Relaxed structures: P63/mmc MnAs(10-10) on F-43m BP(110)

2 cells of MnAs(10-10) on 3 of BP(110), with [0001] along [1-1-2]; the film is strained by +4.9% and −2.5% in the plane and −1.4% along its normal. The learned potential PET-MAD placed the film on the substrate, for up to three pairs of terminations. DFT then relaxed up to 6 Å on each side of the interface, with the rest of the substrate held and the rest of the film rigid, and the same atoms of each slab alone.

The interface (16 As, 42 B, 16 Mn and 42 P atoms), relaxed in r2SCAN+rVV10:
116
Lattice="3.201 4.527 0 -6.4021 4.527 0 0 0 48" pbc="T T F"
P 0 1.087 6.864
P -3.201 5.614 6.864
P 0 5.614 6.864
B -1.599 2.029 7.335
B -4.801 6.556 7.335
B -1.599 6.556 7.335
B 0 0.004 8.583
P -4.801 3.427 8.605
P -1.6 3.427 8.605
P 1.601 3.427 8.605
B -3.201 4.531 8.583
B 0 4.531 8.583
P 0.001 1.128 10.203
B -1.599 2.262 10.216
P -3.2 5.655 10.203
P 0.001 5.655 10.203
B -4.801 6.789 10.216
B -1.6 6.789 10.216
B 0 0 11.809
P -4.802 3.395 11.809
P -1.601 3.395 11.809
P 1.601 3.395 11.809
B -3.201 4.527 11.809
B 0 4.527 11.809
P 0 1.132 13.41
B -1.6 2.264 13.41
B 1.6 2.263 13.41
P -3.201 5.659 13.41
P 0 5.659 13.41
B -1.601 6.79 13.41
B 0 0 15.01
P -4.802 3.395 15.01
P -1.601 3.395 15.01
P 1.601 3.395 15.01
B -3.201 4.527 15.01
B 0 4.527 15.01
P 0 1.132 16.611
B -1.6 2.264 16.611
B 1.6 2.263 16.611
P -3.201 5.659 16.611
P 0 5.659 16.611
B -1.601 6.79 16.611
B 0 0 18.211
P -4.802 3.395 18.211
P -1.601 3.395 18.211
P 1.601 3.395 18.211
B -3.201 4.527 18.211
B 0 4.527 18.211
P 0 1.132 19.812
B -1.6 2.264 19.812
B 1.6 2.263 19.812
P -3.201 5.659 19.812
P 0 5.659 19.812
B -1.601 6.79 19.812
B 0 0 21.413
P -4.802 3.395 21.413
P -1.601 3.395 21.413
P 1.601 3.395 21.413
B -3.201 4.527 21.413
B 0 4.527 21.413
P 0.004 1.139 23.003
B -1.604 2.264 23.011
P -3.198 5.659 23.028
P 0.001 5.653 23.013
B -4.796 6.794 23.008
B -1.594 6.792 23.03
P -1.61 3.387 24.618
P 1.614 3.404 24.603
B -6.386 4.529 24.592
B -3.199 4.53 24.643
B -0.01 4.517 24.608
P -4.798 3.394 24.655
P 0.009 1.169 26.179
B -1.619 2.213 26.175
P -0.027 5.65 26.209
B -4.784 6.785 26.186
P -3.191 5.637 26.294
B -1.615 6.788 26.279
B -3.186 9.031 27.638
P 1.622 3.484 27.706
B -0.072 4.459 27.721
P -1.593 3.243 27.829
B -3.171 4.426 27.829
P -4.825 3.435 27.95
As -0.666 5.104 29.614
As -4.495 6.911 29.682
Mn -0.568 2.51 30.121
Mn -3.226 4.7 30.052
Mn -1.966 7.157 30.289
Mn 1.407 4.637 30.818
As -2.751 2.487 31.39
As -5.818 4.826 31.396
As -2.719 5.885 32.466
As 0.347 3.48 32.65
Mn -3.563 8.135 33.542
Mn -2.001 3.643 33.614
Mn -5.108 5.831 33.598
Mn -0.345 5.867 33.563
As -1.159 1.34 34.638
As -4.36 3.604 34.638
As -1.159 4.736 35.702
As -4.36 6.999 35.702
Mn -0.359 2.472 36.766
Mn -3.56 4.736 36.766
Mn 1.242 4.736 36.766
Mn -1.96 6.999 36.766
As -2.76 2.472 37.83
As -5.961 4.736 37.83
As 0.441 3.604 38.894
As -2.76 5.867 38.894
Mn -1.96 3.604 39.958
Mn -5.161 5.867 39.958
Mn -0.359 5.867 39.958
Mn -3.56 8.131 39.958
As -1.159 1.34 41.022
As -4.36 3.604 41.022

The strained slab of P63/mmc MnAs(10-10) alone (16 As and 16 Mn atoms), relaxed in r2SCAN+rVV10:
32
Lattice="3.201 4.527 0 -6.4021 4.527 0 0 0 25.6" pbc="T T F"
As 1.483 2.691 7.031
As -1.718 4.954 7.031
Mn -0.888 2.733 8.075
Mn 0.652 4.912 8.075
Mn -4.089 4.997 8.075
Mn -2.549 7.175 8.075
As -0.118 0.427 8.954
As -3.319 2.691 8.954
As -0.118 3.822 10.254
As -3.319 6.086 10.254
Mn 0.675 1.549 11.201
Mn -2.526 3.813 11.201
Mn 2.29 3.832 11.201
Mn -0.911 6.096 11.201
As -1.718 1.559 12.268
As -4.919 3.822 12.268
As 1.483 2.691 13.332
As -1.718 4.954 13.332
Mn -0.918 2.691 14.396
Mn -4.119 4.954 14.396
Mn 0.682 4.954 14.396
Mn -2.519 7.218 14.396
As -0.118 0.427 15.46
As -3.319 2.691 15.46
As -0.118 3.822 16.524
As -3.319 6.086 16.524
Mn 0.682 1.559 17.588
Mn -2.519 3.822 17.588
Mn 2.283 3.822 17.588
Mn -0.918 6.086 17.588
As -1.718 1.559 18.652
As -4.919 3.822 18.652
